Relaxed crystal structures

CuAlB4 (P6/mmm), relaxed in r2SCAN:
{"group": "P6/mmm", "cell": {"a": 2.998, "c": 6.488}, "sites": [["Al", "1a", 0, 0, 0], ["Cu", "1b", 0, 0, 0.5], ["B", "4h", "1/3", "2/3", 0.2399]]}

CuBe4Al (P63mc), relaxed in r2SCAN:
{"group": "P6_3mc", "cell": {"a": 4.301, "c": 7.101}, "sites": [["Al", "2b", "1/3", "2/3", 0.063], ["Cu", "2b", "1/3", "2/3", 0.4435], ["Be", "2a", 0, 0, 0.0057], ["Be", "6c", 0.8343, 0.1657, 0.2551]]}

CuBe4Al (R-3m), relaxed in r2SCAN:
{"group": "R-3m", "cell": {"a": 4.302, "c": 21.277}, "sites": [["Al", "6c", 0, 0, 0.0644], ["Cu", "6c", 0, 0, 0.4376], ["Be", "6c", 0, 0, 0.2499], ["Be", "9e", 0.5, 0, 0], ["Be", "9d", 0.5, 0, 0.5]]}
